Relaxed crystal structures

AgBO2 (Cc), relaxed in r2SCAN:
{"group": "Cc", "cell": {"a": 4.263, "b": 12.31, "c": 4.413, "beta": 99.51}, "sites": [["Ag", "4a", 0, 0.2405, 0], ["B", "4a", 0.1445, 0.0493, 0.6115], ["O", "4a", 0.0832, 0.0366, 0.2938], ["O", "4a", 0.2612, 0.1445, 0.7315]]}

Sn4B2O11 (P2), relaxed in r2SCAN:
{"group": "P2", "cell": {"a": 6.697, "b": 3.222, "c": 9.034, "beta": 92.13}, "sites": [["Sn", "2e", 0.7594, 0.5, 0.1755], ["Sn", "2e", 0.2624, -0.0036, 0.1947], ["B", "2e", 0.8187, 0.0692, 0.4782], ["O", "2e", 0.0645, 0.4972, 0.186], ["O", "2e", 0.4557, 0.4954, 0.179], ["O", "2e", 0.7552, -0.002, 0.0366], ["O", "2e", 0.7588, 0.0066, 0.3277], ["O", "2e", 0.2968, -0.0556, 0.415], ["O", "1b", 0, 0.2722, 0.5]]}

Sn5B2O13 (P2), relaxed in r2SCAN:
{"group": "P2", "cell": {"a": 6.704, "b": 3.218, "c": 21.788, "beta": 100.45}, "sites": [["Sn", "2e", 0.7946, 0.5, 0.0749], ["Sn", "2e", 0.3004, -0.0036, 0.081], ["Sn", "2e", 0.4075, 0.5024, 0.3454], ["Sn", "2e", 0.9033, -0.0018, 0.3417], ["Sn", "1b", 0, 0.4984, 0.5], ["Sn", "1d", 0.5, -0.0012, 0.5], ["B", "2e", 0.9156, 0.072, 0.2026], ["B", "2e", 0.2859, 0.0713, 0.2187], ["O", "2e", 0.1011, 0.4971, 0.0782], ["O", "2e", 0.4909, 0.4953, 0.0749], ["O", "2e", 0.7634, -0.0021, 0.0163], ["O", "2e", 0.8236, 0.0069, 0.1392], ["O", "2e", 0.3796, 0.9453, 0.1738], ["O", "2e", 0.1012, 0.2759, 0.2103], ["O", "2e", 0.8246, 0.9502, 0.2484], ["O", "2e", 0.3775, 0.0081, 0.282], ["O", "2e", 0.1024, 0.499, 0.3436], ["O", "2e", 0.7111, 0.4973, 0.3466], ["O", "2e", 0.4399, 0.0004, 0.4042], ["O", "2e", 0.9659, -0.0017, 0.4389], ["O", "2e", 0.3075, 0.4988, 0.5006]]}

Sn4B2O11 (Pnc2), relaxed in r2SCAN:
{"group": "Pnc2", "cell": {"a": 9.024, "b": 6.74, "c": 6.436}, "sites": [["Sn", "4c", 0.1767, 0.7521, 0.25], ["Sn", "4c", 0.1935, 0.2575, -0.0012], ["B", "4c", 0.4784, 0.8106, 0.0193], ["O", "4c", 0.1786, 0.0554, 0.2417], ["O", "4c", 0.186, 0.4474, 0.2558], ["O", "4c", 0.0377, 0.7403, -0.0005], ["O", "4c", 0.329, 0.7453, 0.0023], ["O", "4c", 0.4113, 0.313, 0.9789], ["O", "2b", 0.5, 0, 0.0824]]}

Sn4B2O11 (P2/c), relaxed in r2SCAN:
{"group": "P2/c", "cell": {"a": 9.032, "b": 3.222, "c": 13.391, "beta": 92.09}, "sites": [["Sn", "4g", 0.1753, 0.5041, 0.1296], ["Sn", "4g", 0.1949, 0.9971, 0.3812], ["B", "4g", 0.478, 0.0709, 0.1593], ["O", "4g", 0.1861, 0.4988, 0.2822], ["O", "4g", 0.1791, 0.4947, 0.4778], ["O", "4g", 0.0365, 0.0018, 0.1276], ["O", "4g", 0.3275, 0.0106, 0.1292], ["O", "4g", 0.4153, 0.943, 0.3983], ["O", "2f", 0.5, 0.2735, 0.25]]}

Ti4B2O11 (P2/c), relaxed in r2SCAN:
{"group": "P2/c", "cell": {"a": 8.928, "b": 2.976, "c": 12.98, "beta": 92.03}, "sites": [["Ti", "4g", 0.1705, 0.502, 0.1354], ["Ti", "4g", 0.2012, 0.9874, 0.3871], ["B", "4g", 0.4761, 0.0961, 0.1579], ["O", "4g", 0.1883, 0.4992, 0.2841], ["O", "4g", 0.1737, 0.4938, 0.4791], ["O", "4g", 0.0432, 0.006, 0.1311], ["O", "4g", 0.3289, 0.0103, 0.1281], ["O", "4g", 0.4065, 0.9788, 0.3985], ["O", "2f", 0.5, 0.3244, 0.25]]}

Sn4B2O11 (P-1), relaxed in r2SCAN:
{"group": "P-1", "cell": {"a": 6.712, "b": 3.218, "c": 18.057, "alpha": 89.49, "beta": 91.29, "gamma": 89.9}, "sites": [["Sn", "2i", 0.7685, 0.4848, 0.275], ["Sn", "2i", 0.2722, -0.0123, 0.2823], ["Sn", "2i", 0.2561, 0.4955, 0.0956], ["Sn", "2i", 0.756, -0.0049, 0.0907], ["B", "2i", 0.8326, 0.0229, 0.4243], ["B", "2i", 0.201, 0.1098, 0.4461], ["O", "2i", 0.0727, 0.4892, 0.2801], ["O", "2i", 0.466, 0.487, 0.2739], ["O", "2i", 0.7682, -0.0116, 0.2053], ["O", "2i", 0.7611, -0.0185, 0.3511], ["O", "2i", 0.313, 0.9661, 0.3922], ["O", "2i", 0.9494, 0.4948, 0.0919], ["O", "2i", 0.5626, 0.4954, 0.0935], ["O", "2i", 0.2572, -0.0078, 0.1671], ["O", "2i", 0.2534, -0.001, 0.0227], ["O", "2i", 0.005, 0.2427, 0.434], ["O", "2i", 0.7257, 0.8768, 0.4812]]}

Sn4B2O11 (P2), relaxed in r2SCAN:
{"group": "P2", "cell": {"a": 6.72, "b": 3.215, "c": 27.144, "beta": 91.69}, "sites": [["Sn", "2e", 0.789, 0.5, 0.307], ["Sn", "2e", 0.2929, 0.0021, 0.3116], ["Sn", "2e", 0.2729, 0.5005, 0.1871], ["Sn", "2e", 0.773, 0.0001, 0.1846], ["Sn", "2e", 0.7574, 0.5002, 0.0611], ["Sn", "2e", 0.2577, 0.0002, 0.0628], ["B", "2e", 0.854, 0.0502, 0.4067], ["B", "2e", 0.2256, 0.0855, 0.4215], ["B", "2e", 0.8137, 0.9204, 0.4922], ["O", "2e", 0.093, 0.503, 0.3105], ["O", "2e", 0.4869, 0.5007, 0.3057], ["O", "2e", 0.7879, -0.0002, 0.2608], ["O", "2e", 0.783, 0.0017, 0.3579], ["O", "2e", 0.3385, 0.9733, 0.3844], ["O", "2e", 0.9661, 0.5001, 0.1851], ["O", "2e", 0.5795, 0.5001, 0.1862], ["O", "2e", 0.275, 0.0007, 0.2348], ["O", "2e", 0.2683, 0.0004, 0.1386], ["O", "2e", 0.0636, 0.5002, 0.0624], ["O", "2e", 0.4515, 0.5002, 0.062], ["O", "2e", 0.7622, 0.0002, 0.1092], ["O", "2e", 0.7523, 0.0002, 0.0132], ["O", "2e", 0.0328, 0.2431, 0.4138], ["O", "2e", 0.738, 0.9375, 0.4443], ["O", "2e", 0.2963, 0.0491, 0.4698], ["O", "1b", 0, 0.7546, 0.5]]}
